Relaxed surfaces of Lu2Mo2C3 (C2/m)

Miller indices refer to the conventional cell with roughly a = 11.2 Å, b = 3.3 Å, c = 5.6 Å, beta = 109.2°. A slab's termination, or an adsorbate's site, needn't be the most stable one. Unless it was free, the lattice is the bulk crystal's, which may come from another functional.

A (001) slab (6 C, 4 Lu and 4 Mo atoms), relaxed in RPBE:
14
Lattice="3.3551 0 0 1.6775 5.6504 0 0 0 23.9556" pbc="T T F"
Lu 1.678 2.551 7.74
C 3.355 4.439 7.945
Mo 1.678 5.464 8.627
C 3.355 1.791 9.282
Mo 3.355 3.694 10.069
C 1.678 4.898 10.639
Lu 1.678 1.09 11.017
Lu 1.678 4.417 12.938
C 1.678 0.61 13.316
Mo 3.355 1.813 13.886
C 3.355 3.717 14.674
Mo 1.678 0.043 15.328
C 3.355 1.068 16.011
Lu 1.678 2.957 16.215

A (001) slab with N added as an adsorbate (12 C, 8 Lu, 8 Mo and 1 N atoms), relaxed in RPBE with the first 14 atoms held:
29
Lattice="1.6775 5.6504 0 -6.7101 0 0 0 0 23.9556" pbc="T T F"
Lu -5.033 2.551 6.49
Lu -1.678 2.551 6.49
C -3.355 4.439 6.695
C 0 4.439 6.695
Mo -5.033 5.464 7.377
Mo -1.678 5.464 7.377
C -3.355 1.791 8.032
C 0 1.791 8.032
Mo -3.355 3.694 8.819
Mo 0 3.694 8.819
C -5.033 4.898 9.389
C -1.678 4.898 9.389
Lu -5.033 1.09 9.767
Lu -1.678 1.09 9.767
Lu -5.044 4.41 11.692
Lu -1.664 4.409 11.698
C -5.048 0.639 12.119
C -1.651 0.614 12.084
Mo -3.369 1.733 12.652
Mo 0.043 1.76 12.662
C -3.356 3.629 13.193
C 0.014 3.696 13.477
Mo -1.649 0.005 14.067
Mo -3.357 5.53 14.369
C -3.328 1.023 14.712
C 0.035 1.073 14.745
Lu -4.954 2.95 14.994
Lu -1.717 2.952 15.015
N -3.336 4.257 15.766

A (001) slab with N added as an adsorbate (12 C, 8 Lu, 8 Mo and 1 N atoms), relaxed in RPBE with the first 14 atoms held:
29
Lattice="1.6775 5.6504 0 -6.7101 0 0 0 0 23.9556" pbc="T T F"
Lu -5.033 2.551 6.49
Lu -1.678 2.551 6.49
C -3.355 4.439 6.695
C 0 4.439 6.695
Mo -5.033 5.464 7.377
Mo -1.678 5.464 7.377
C -3.355 1.791 8.032
C 0 1.791 8.032
Mo -3.355 3.694 8.819
Mo 0 3.694 8.819
C -5.033 4.898 9.389
C -1.678 4.898 9.389
Lu -5.033 1.09 9.767
Lu -1.678 1.09 9.767
Lu -5.04 4.416 11.679
Lu -1.674 4.411 11.688
C -5.031 0.589 12.075
C -1.685 0.583 12.072
Mo -3.356 1.83 12.62
Mo 0.002 1.752 12.673
C -3.336 3.704 13.392
C -0.032 3.644 13.454
Mo -4.989 0.029 14.094
Mo -1.72 0.007 14.057
C -3.35 1.093 14.79
Lu -1.715 2.934 15.001
Lu -5.034 3.158 14.982
C -0.031 1.12 15.152
N -5.022 5.441 15.436
